Relaxed surfaces of BaMg27B48 (P-62m)

Miller indices refer to the conventional cell with roughly a = 5.3 Å, c = 34.7 Å. A slab's termination, or an adsorbate's site, needn't be the most stable one. Unless it was free, the lattice is the bulk crystal's, which may come from another functional.

A (0001) slab with B36Mg27 beyond the crystal's formula (B84BaMg54), relaxed in r2SCAN:
139
Lattice="5.3215 0 0 -2.6607 4.6086 0 0 0 78.3691" pbc="T T F"
Mg 1.096 1.429 8.711
Mg -1.565 2.965 8.711
Mg 1.096 4.501 8.711
Mg -0.676 1.429 11.438
Mg 1.985 2.965 11.438
Mg -0.676 4.501 11.438
B 1.098 1.429 13.105
B 2.872 1.429 13.115
B -1.562 2.965 13.105
B 0.212 2.965 13.115
B -2.449 4.501 13.115
B 1.098 4.501 13.105
Mg -0.675 1.429 14.876
Mg 1.986 2.965 14.876
Mg -0.675 4.501 14.876
B 1.099 1.429 16.609
B 2.873 1.429 16.604
B -1.562 2.965 16.609
B 0.212 2.965 16.604
B -2.449 4.501 16.605
B 1.099 4.501 16.609
Mg -0.675 1.429 18.359
Mg 1.986 2.965 18.359
Mg -0.675 4.501 18.359
B 1.099 1.429 20.119
B 2.873 1.429 20.12
B -1.562 2.965 20.119
B 0.212 2.965 20.12
B -2.449 4.502 20.12
B 1.099 4.501 20.119
Mg -0.675 1.429 21.876
Mg 1.986 2.966 21.877
Mg -0.675 4.502 21.877
B 1.099 1.429 23.634
B 2.873 1.429 23.635
B -1.562 2.966 23.634
B 0.212 2.966 23.635
B -2.449 4.502 23.635
B 1.099 4.502 23.634
Mg -0.675 1.43 25.393
Mg 1.985 2.966 25.393
Mg -0.675 4.502 25.393
B 1.099 1.43 27.148
B 2.872 1.43 27.147
B -1.562 2.966 27.148
B 0.212 2.966 27.147
B -2.449 4.502 27.148
B 1.098 4.502 27.148
Mg -0.676 1.43 28.908
Mg 1.985 2.966 28.908
Mg -0.676 4.503 28.908
B 1.098 1.431 30.663
B 2.871 1.431 30.662
B -1.563 2.966 30.662
B 0.211 2.967 30.662
B -2.45 4.503 30.667
B 1.097 4.503 30.663
Mg -0.678 1.433 32.398
Mg 1.983 2.964 32.398
Mg -0.674 4.503 32.398
B 1.098 1.43 34.16
B 2.87 1.43 34.156
B -1.563 2.968 34.159
B 0.21 2.968 34.156
B -2.449 4.503 34.168
B 1.095 4.503 34.162
Mg -0.685 1.449 35.824
Mg 1.977 2.95 35.836
Mg -0.662 4.502 35.859
Ba 2.643 4.576 39.185
Mg 1.582 0.108 42.547
Mg 4.215 1.655 42.512
Mg 1.552 3.165 42.53
B 3.337 0.107 44.211
B 5.109 0.107 44.201
B 0.675 1.644 44.21
B 2.451 1.643 44.213
B -0.211 3.177 44.213
B 3.337 3.176 44.208
Mg 1.565 0.106 45.971
Mg 4.222 1.644 45.972
Mg 1.56 3.176 45.972
B 3.335 0.106 47.706
B 5.11 0.106 47.703
B 0.675 1.643 47.706
B 2.449 1.642 47.708
B -0.212 3.179 47.708
B 3.336 3.178 47.705
Mg 1.562 0.106 49.461
Mg 4.222 1.643 49.461
Mg 1.561 3.179 49.461
B 3.335 0.107 51.221
B 5.109 0.107 51.22
B 0.674 1.643 51.221
B 2.448 1.643 51.221
B -0.213 3.179 51.221
B 3.335 3.179 51.221
Mg 1.561 0.107 52.976
Mg 4.222 1.643 52.976
Mg 1.561 3.179 52.976
B 3.335 0.107 54.734
B 5.109 0.107 54.734
B 0.675 1.643 54.734
B 2.448 1.643 54.734
B -0.212 3.179 54.734
B 3.335 3.179 54.734
Mg 1.562 0.107 56.492
Mg 4.223 1.643 56.492
Mg 1.562 3.179 56.492
B 3.336 0.107 58.249
B 0.675 1.643 58.249
B 3.336 3.18 58.249
B 5.11 0.107 58.25
B 2.449 1.644 58.25
B -0.211 3.18 58.25
Mg 1.563 0.108 60.01
Mg 4.224 1.644 60.01
Mg 1.563 3.18 60.01
B 3.338 0.108 61.765
B 5.111 0.108 61.76
B 0.677 1.644 61.765
B 2.451 1.644 61.76
B -0.21 3.18 61.76
B 3.338 3.18 61.765
Mg 1.564 0.108 63.494
Mg 4.225 1.644 63.494
Mg 1.564 3.18 63.494
B 3.338 0.108 65.254
B 5.113 0.108 65.265
B 0.678 1.644 65.254
B 2.452 1.644 65.265
B -0.209 3.18 65.265
B 3.339 3.18 65.254
Mg 1.565 0.108 66.931
Mg 4.226 1.644 66.931
Mg 1.565 3.18 66.931
Mg 5.116 0.108 69.659
Mg 2.455 1.644 69.659
Mg -0.206 3.18 69.659
